Relaxed structures from a DFT study of the aqueous cleavage of the Si-Ge bond of Si(OSiH3)(GeH3)2-GeH3 (a cluster model of SiGe under its native oxide) by HF; 3 further explicit waters

They can include metastable forms and fragments. Learned potentials proposed many of the starting structures.

The reactants' complex (1 F, 3 Ge, 19 H, 4 O and 2 Si atoms, singlet), relaxed in B3LYP-D4 in a continuum of water:
29
pbc="F F F"
Si -2.429 -1.957 0.972
O -1.317 -0.918 0.303
Si -0.463 -0.809 -1.146
Ge 1.49 -2.187 -0.996
Ge -1.837 -1.571 -2.96
Ge 0.122 1.486 -1.496
F -0.441 3.125 2.008
O -0.278 0.753 2.311
O 2.387 0.596 2.045
O 2.318 3.339 1.71
H -3.575 -2.109 0.046
H -2.865 -1.357 2.251
H -1.801 -3.279 1.209
H 2.412 -1.74 0.159
H 2.291 -2.098 -2.312
H 1.11 -3.663 -0.757
H -1.027 -1.475 -4.268
H -3.11 -0.711 -3.106
H -2.266 -3.04 -2.758
H 1.319 1.922 -0.632
H 0.503 1.673 -2.979
H -1.08 2.4 -1.18
H -0.414 2.094 2.118
H 0.703 0.587 2.227
H -0.693 0.23 1.592
H 2.486 1.561 1.858
H 2.59 0.148 1.209
H 2.523 3.599 0.798
H 1.342 3.401 1.771

The products' complex (1 F, 3 Ge, 19 H, 4 O and 2 Si atoms, singlet), relaxed in B3LYP-D4 in a continuum of water:
29
pbc="F F F"
Si -1.511 -1.371 -1.278
O -0.348 -0.537 -0.417
Si 1.251 -0.658 -0.023
Ge 2.083 1.411 0.855
Ge 1.669 -2.632 1.272
Ge -1.871 -0.692 2.766
F 2.015 -0.883 -1.465
O -1.353 2.168 -0.03
O 0.623 0.594 -3.701
O -0.052 2.918 -2.343
H -2.47 -0.37 -1.791
H -0.868 -2.104 -2.39
H -2.192 -2.322 -0.374
H 1.268 1.852 2.081
H 2.041 2.513 -0.219
H 3.546 1.182 1.282
H 1.484 -2.329 2.769
H 3.114 -3.111 1.033
H 0.689 -3.747 0.856
H -2.84 -0.103 1.726
H -0.587 0.149 2.809
H -1.524 -2.138 2.377
H -0.541 2.686 -1.516
H -2.32 2.175 -0.096
H -1.11 1.223 -0.014
H 0.769 3.326 -2.031
H 1.18 0.074 -3.102
H 0.395 1.405 -3.189
H -2.54 -0.68 4.153

An intermediate (1 F, 3 Ge, 19 H, 4 O and 2 Si atoms, singlet), relaxed in B3LYP-D4 in a continuum of water:
29
pbc="F F F"
Si -2.374 -0.071 1.043
O -1.062 -0.338 0.086
Si -0.24 0.692 -1.279
Ge -2.256 1.69 -2.124
Ge 1.068 1.875 0.349
Ge 0.48 -1.298 -2.405
F 0.639 1.631 -2.559
O 0.935 -0.619 3.56
O 2.988 -1.554 0.226
O 0.645 -1.797 1.282
H -3.59 -0.73 0.502
H -2.645 1.384 1.182
H -2.096 -0.637 2.388
H -2.323 1.499 -3.659
H -3.583 1.132 -1.553
H -2.28 3.219 -1.879
H 2.539 1.379 0.397
H 0.529 1.757 1.798
H 1.16 3.39 0.033
H -0.192 -1.385 -3.799
H 0.16 -2.627 -1.678
H 2.006 -1.298 -2.682
H 3.135 -0.598 0.127
H 0.848 0.33 3.365
H 0.213 -0.814 4.179
H 1.552 -1.721 0.819
H 3.04 -1.905 -0.679
H -0.047 -1.223 0.757
H 0.75 -1.363 2.201

An intermediate (1 F, 3 Ge, 19 H, 4 O and 2 Si atoms, singlet), relaxed in B3LYP-D4 in a continuum of water:
29
pbc="F F F"
Si 0.823 0.027 -2.877
O 0.689 -0.78 -1.422
Si -0.321 -1.856 -0.673
Ge -2.403 -2.1 -1.849
Ge -0.417 -1.499 1.694
Ge -1.492 1.99 -0.101
F 0.456 -3.295 -0.833
O 1.361 2.148 1.282
O 0.892 1.52 3.766
O 2.767 0.227 0.262
H 2.2 0.564 -2.931
H 0.592 -0.928 -3.985
H -0.164 1.125 -2.937
H -2.524 -3.54 -2.392
H -2.469 -1.119 -3.036
H -3.584 -1.828 -0.902
H -1.384 -0.366 2.07
H -0.919 -2.811 2.335
H 0.981 -1.183 2.259
H -1.919 0.582 -0.702
H -2.013 2.873 -1.318
H -2.775 2.175 0.823
H 0.84 0.551 3.828
H 0.41 2.12 0.787
H 1.195 1.905 2.255
H 1.61 1.772 4.37
H 2.139 -0.219 -0.343
H 1.936 1.408 0.874
H 3.492 0.537 -0.303
